Relaxed structures: Fm-3m Co2MnSi(110) on Fm-3m KH(110)

3 cells of Co2MnSi(110) on 3 of KH(110), with [1-1-2] along [1-1-2]; the film is strained by +0.9% and +0.9% in the plane and −1.0% along its normal. The learned potential PET-MAD placed the film on the substrate, for up to three pairs of terminations. DFT then relaxed up to 6 Å on each side of the interface, with the rest of the substrate held and the rest of the film rigid, and the same atoms of each slab alone.

The interface (36 Co, 30 H, 30 K, 18 Mn and 18 Si atoms), relaxed in r2SCAN+rVV10:
132
Lattice="3.9764 5.6235 0 -7.9528 5.6235 0 0 0 44.8" pbc="T T F"
K -1.987 2.812 7.213
K 1.989 2.812 7.213
K -1.987 8.435 7.213
H -5.96 5.625 7.346
H -1.984 5.625 7.346
H 1.992 5.625 7.346
H -0.006 2.812 9.086
H -3.983 8.435 9.086
H -0.006 8.435 9.086
K -7.943 5.63 9.175
K -3.966 5.63 9.175
K 0.01 5.63 9.175
K -2.002 2.811 11.149
K 1.974 2.811 11.149
K -2.002 8.435 11.149
H -5.964 5.623 11.207
H -1.988 5.623 11.207
H 1.988 5.623 11.207
K 0 0 13.139
H -3.976 2.812 13.139
H 0 2.812 13.139
K -3.976 5.624 13.139
K 0 5.623 13.139
H -3.976 8.435 13.139
K -1.988 2.812 15.128
K 1.988 2.812 15.128
H -5.965 5.623 15.128
H -1.988 5.623 15.128
H 1.988 5.623 15.128
K -1.988 8.435 15.128
K 0 0 17.116
H -3.976 2.812 17.116
H 0 2.812 17.116
K -3.976 5.624 17.116
K 0 5.623 17.116
H -3.976 8.435 17.116
K -1.988 2.812 19.104
K 1.988 2.812 19.104
H -5.965 5.623 19.104
H -1.988 5.623 19.104
H 1.988 5.623 19.104
K -1.988 8.435 19.104
H -0.004 2.809 20.941
K 0.012 0.054 21.139
K -3.957 5.591 21.066
K -0.037 5.563 21.118
H -3.878 8.414 21.194
H -0.062 8.407 21.182
K -5.93 8.434 22.929
H 1.967 5.547 23.029
K -2.113 2.717 23.107
H -5.86 5.511 23.084
H -2.064 5.662 23.141
K -1.952 8.417 23.247
H 0.009 2.621 24.201
K 0.048 0.262 25.048
K 0.04 5.005 25.075
K -4.039 5.855 25.069
H -3.271 8.201 26.608
H -2.301 3.638 27.004
Mn -1.628 1.707 27.844
Co -2.259 7.845 27.818
Mn -4.32 9.202 27.804
Co -3.707 3.095 27.883
Mn -3.007 5.464 27.943
Si 0.946 2.666 27.981
Co -0.977 4.099 27.993
Si -5.636 4.536 27.996
Co 1.573 4.966 27.951
Co -7.527 5.975 28.019
Si -0.339 6.402 28.046
Co -5.102 6.835 27.964
Si 2.975 5.464 29.848
Si -3.659 7.36 29.837
Co -0.356 2.191 29.912
Si -2.334 3.591 29.9
Mn 0.324 4.536 29.923
Co -4.316 5.009 29.915
Co -1.677 5.945 29.915
Mn -6.302 6.415 29.95
Co 1.005 6.888 29.9
Mn -1.006 8.287 29.871
Co -5.633 8.762 29.885
Co -3.006 9.676 29.879
Co -3.657 3.132 31.846
Co -2.331 7.811 31.837
Mn -1.666 1.722 31.868
Si 0.99 2.662 31.857
Co -1.009 4.062 31.863
Si -5.65 4.53 31.859
Co 1.656 5.008 31.854
Mn -2.992 5.472 31.869
Co -7.641 5.934 31.861
Si -0.337 6.413 31.86
Co -4.965 6.884 31.864
Mn -4.316 9.219 31.855
Co -0.34 2.192 33.817
Si -2.329 3.598 33.817
Mn 0.322 4.535 33.817
Co -4.317 5.004 33.817
Si 2.973 5.473 33.817
Co -1.666 5.941 33.817
Mn -6.305 6.41 33.817
Co 0.985 6.878 33.817
Si -3.654 7.347 33.817
Mn -1.003 8.284 33.817
Co -5.642 8.753 33.817
Co -2.991 9.69 33.817
Mn -1.666 1.724 35.767
Si 0.985 2.661 35.767
Co -3.654 3.129 35.767
Co -1.003 4.067 35.767
Si -5.642 4.535 35.767
Co 1.648 5.004 35.767
Mn -2.991 5.473 35.767
Co -7.631 5.941 35.767
Si -0.34 6.41 35.767
Co -4.98 6.878 35.767
Co -2.329 7.816 35.767
Mn -4.317 9.222 35.767
Co -0.34 2.192 37.718
Si -2.329 3.598 37.718
Mn 0.322 4.535 37.718
Co -4.317 5.004 37.718
Si 2.973 5.473 37.718
Co -1.666 5.941 37.718
Mn -6.305 6.41 37.718
Co 0.985 6.878 37.718
Si -3.654 7.347 37.718
Mn -1.003 8.284 37.718
Co -5.642 8.753 37.718
Co -2.991 9.69 37.718

The strained slab of Fm-3m Co2MnSi(110) alone (36 Co, 18 Mn and 18 Si atoms), relaxed in r2SCAN+rVV10:
72
Lattice="3.9764 5.6235 0 -7.9528 5.6235 0 0 0 23.04" pbc="T T F"
Mn -1.638 1.512 6.551
Co -3.698 2.892 6.628
Co -0.904 3.881 6.628
Co 1.604 4.766 6.628
Mn -2.964 5.261 6.551
Co -7.531 5.755 6.628
Co -5.024 6.641 6.628
Co -2.23 7.63 6.628
Mn -4.289 9.01 6.551
Si 1.012 2.449 6.706
Si -5.615 4.324 6.706
Si -0.313 6.198 6.706
Si -2.301 3.386 8.532
Si 3.001 5.261 8.532
Si -3.627 7.135 8.532
Co -0.325 1.977 8.588
Mn 0.35 4.324 8.594
Co -4.278 4.796 8.588
Co -1.65 5.726 8.588
Mn -6.278 6.198 8.594
Co 1.024 6.671 8.588
Mn -0.976 8.073 8.594
Co -5.603 8.545 8.588
Co -2.976 9.475 8.588
Mn -1.638 1.512 10.545
Si 1.012 2.449 10.534
Co -3.618 2.922 10.536
Co -0.984 3.85 10.536
Si -5.615 4.324 10.534
Co 1.683 4.797 10.536
Mn -2.964 5.261 10.545
Co -7.611 5.725 10.536
Si -0.313 6.198 10.534
Co -4.944 6.671 10.536
Co -2.309 7.599 10.536
Mn -4.289 9.01 10.545
Co -0.313 1.98 12.495
Si -2.301 3.386 12.495
Mn 0.35 4.324 12.495
Co -4.289 4.792 12.495
Si 3.001 5.261 12.495
Co -1.638 5.729 12.495
Mn -6.278 6.198 12.495
Co 1.012 6.667 12.495
Si -3.627 7.135 12.495
Mn -0.976 8.073 12.495
Co -5.615 8.541 12.495
Co -2.964 9.479 12.495
Mn -1.638 1.512 14.446
Si 1.012 2.449 14.446
Co -3.627 2.918 14.446
Co -0.976 3.855 14.446
Si -5.615 4.324 14.446
Co 1.675 4.792 14.446
Mn -2.964 5.261 14.446
Co -7.603 5.729 14.446
Si -0.313 6.198 14.446
Co -4.952 6.667 14.446
Co -2.301 7.604 14.446
Mn -4.289 9.01 14.446
Co -0.313 1.98 16.397
Si -2.301 3.386 16.397
Mn 0.35 4.324 16.397
Co -4.289 4.792 16.397
Si 3.001 5.261 16.397
Co -1.638 5.729 16.397
Mn -6.278 6.198 16.397
Co 1.012 6.667 16.397
Si -3.627 7.135 16.397
Mn -0.976 8.073 16.397
Co -5.615 8.541 16.397
Co -2.964 9.479 16.397
